Relaxed structures: RbKBrI

Biaxial strain was applied to RbKBrI in the (001) plane. Positive strain is tensile. Indices refer to the conventional cell of the ordered crystal (P4/mmm). The atoms and the rest of the lattice relaxed, so that the only stress is the imposed one.

RbKBrI (P4/mmm), relaxed in revPBE+D3 (GPAW):
{"group": "P4/mmm", "cell": {"a": 5.118, "c": 7.277}, "sites": [["Br", "1b", 0, 0, 0.5], ["I", "1c", 0.5, 0.5, 0], ["K", "1a", 0, 0, 0], ["Rb", "1d", 0.5, 0.5, 0.5]]}

RbKBrI (P4/mmm), +1.2% biaxial strain in the (001) plane, relaxed in PBE (VASP):
{"group": "P4/mmm", "cell": {"a": 5.071, "c": 7.183}, "sites": [["Br", "1b", 0, 0, 0.5], ["I", "1c", 0.5, 0.5, 0], ["K", "1a", 0, 0, 0], ["Rb", "1d", 0.5, 0.5, 0.5]]}

RbKBrI (P4/mmm), +1.2% biaxial strain in the (001) plane, relaxed in revPBE+D3 (GPAW):
{"group": "P4/mmm", "cell": {"a": 5.178, "c": 7.259}, "sites": [["Br", "1b", 0, 0, 0.5], ["I", "1c", 0.5, 0.5, 0], ["K", "1a", 0, 0, 0], ["Rb", "1d", 0.5, 0.5, 0.5]]}

RbKBrI (P4/mmm), +2.4% biaxial strain in the (001) plane, relaxed in PBE (VASP):
{"group": "P4/mmm", "cell": {"a": 5.131, "c": 7.156}, "sites": [["Br", "1b", 0, 0, 0.5], ["I", "1c", 0.5, 0.5, 0], ["K", "1a", 0, 0, 0], ["Rb", "1d", 0.5, 0.5, 0.5]]}

RbKBrI (P4/mmm), +2.4% biaxial strain in the (001) plane, relaxed in revPBE+D3 (GPAW):
{"group": "P4/mmm", "cell": {"a": 5.24, "c": 7.238}, "sites": [["Br", "1b", 0, 0, 0.5], ["I", "1c", 0.5, 0.5, 0], ["K", "1a", 0, 0, 0], ["Rb", "1d", 0.5, 0.5, 0.5]]}

RbKBrI (P4/mmm), +3.6% biaxial strain in the (001) plane, relaxed in PBE (VASP):
{"group": "P4/mmm", "cell": {"a": 5.192, "c": 7.131}, "sites": [["Br", "1b", 0, 0, 0.5], ["I", "1c", 0.5, 0.5, 0], ["K", "1a", 0, 0, 0], ["Rb", "1d", 0.5, 0.5, 0.5]]}

RbKBrI (P4/mmm), +3.6% biaxial strain in the (001) plane, relaxed in revPBE+D3 (GPAW):
{"group": "P4/mmm", "cell": {"a": 5.301, "c": 7.219}, "sites": [["Br", "1b", 0, 0, 0.5], ["I", "1c", 0.5, 0.5, 0], ["K", "1a", 0, 0, 0], ["Rb", "1d", 0.5, 0.5, 0.5]]}

RbKBrI (P4/mmm), +3.6% biaxial strain in the (001) plane, other dimensions held, relaxed in PBE (VASP):
{"group": "P4/mmm", "cell": {"a": 5.192, "c": 7.21}, "sites": [["Br", "1b", 0, 0, 0.5], ["I", "1c", 0.5, 0.5, 0], ["K", "1a", 0, 0, 0], ["Rb", "1d", 0.5, 0.5, 0.5]]}

RbKBrI (P4/mmm), +3.6% biaxial strain in the (001) plane, other dimensions held, relaxed in revPBE+D3 (GPAW):
{"group": "P4/mmm", "cell": {"a": 5.301, "c": 7.281}, "sites": [["Br", "1b", 0, 0, 0.5], ["I", "1c", 0.5, 0.5, 0], ["K", "1a", 0, 0, 0], ["Rb", "1d", 0.5, 0.5, 0.5]]}
